Relaxed crystal structures

YAl3C3 (P63/mmc), relaxed in r2SCAN:
{"group": "P6_3/mmc", "cell": {"a": 3.421, "c": 17.276}, "sites": [["Y", "2a", 0, 0, 0], ["Al", "4f", "1/3", "2/3", 0.1342], ["Al", "2d", "1/3", "2/3", 0.75], ["C", "4f", "1/3", "2/3", 0.5935], ["C", "2c", "1/3", "2/3", 0.25]]}

Y2B7C (Pmc21), relaxed in r2SCAN:
{"group": "Pmc2_1", "cell": {"a": 4.082, "b": 6.929, "c": 6.912}, "sites": [["Y", "2a", 0, 0.0767, 0.818], ["Y", "2a", 0, 0.4385, 0.1795], ["B", "4c", 0.2007, 0.7583, -0.0088], ["B", "2b", 0.5, 0.9394, 0.0308], ["B", "2b", 0.5, 0.722, 0.1718], ["B", "2b", 0.5, 0.5782, 0.9577], ["B", "2b", 0.5, 0.7943, 0.8099], ["B", "2b", 0.5, 0.6661, 0.4137], ["C", "2b", 0.5, 0.8349, 0.5814]]}

YB4 (P4/mbm), no spin, relaxed in r2SCAN:
{"group": "P4/mbm", "cell": {"a": 7.103, "c": 4.018}, "sites": [["Y", "4g", 0.318, 0.818, 0], ["B", "4e", 0, 0, 0.2032], ["B", "4h", 0.0873, 0.5873, 0.5], ["B", "8j", 0.1757, 0.0385, 0.5]]}

YB3C3 (R-3c), relaxed in r2SCAN:
{"group": "R-3c", "cell": {"a": 4.711, "c": 24.975}, "sites": [["Y", "6b", 0, 0, 0], ["B", "18e", 0.3291, 0, 0.25], ["C", "18e", 0.6647, 0, 0.25]]}

YCoB4 (Cmmm), relaxed in r2SCAN:
{"group": "Cmmm", "cell": {"a": 7.253, "b": 9.278, "c": 3.382}, "sites": [["Y", "4i", 0, 0.3004, 0], ["Co", "4g", 0.1774, 0, 0], ["B", "4h", 0.3709, 0, 0.5], ["B", "4j", 0, 0.0904, 0.5], ["B", "8q", 0.2219, 0.1545, 0.5]]}

YAl4C4 (P-3m1), relaxed in r2SCAN:
{"group": "P-3m1", "cell": {"a": 3.408, "c": 11.128}, "sites": [["Y", "1a", 0, 0, 0], ["C", "2d", "1/3", "2/3", 0.8591], ["Al", "2d", "1/3", "2/3", 0.2135], ["C", "2d", "1/3", "2/3", 0.3906], ["Al", "2d", "1/3", "2/3", 0.5834]]}

ZrAl4C4 (P-3m1), no spin, relaxed in r2SCAN:
{"group": "P-3m1", "cell": {"a": 3.347, "c": 10.958}, "sites": [["Zr", "1a", 0, 0, 0], ["C", "2d", "1/3", "2/3", 0.8744], ["Al", "2d", "1/3", "2/3", 0.2107], ["C", "2d", "1/3", "2/3", 0.3864], ["Al", "2d", "1/3", "2/3", 0.5835]]}

YAl3C3 (R3m), relaxed in r2SCAN:
{"group": "R3m", "cell": {"a": 3.424, "c": 26.031}, "sites": [["Y", "3a", 0, 0, 0], ["Al", "3a", 0, 0, 0.4235], ["Al", "3a", 0, 0, 0.8247], ["Al", "3a", 0, 0, 0.5784], ["C", "3a", 0, 0, 0.7355], ["C", "3a", 0, 0, 0.5019], ["C", "3a", 0, 0, 0.2778]]}
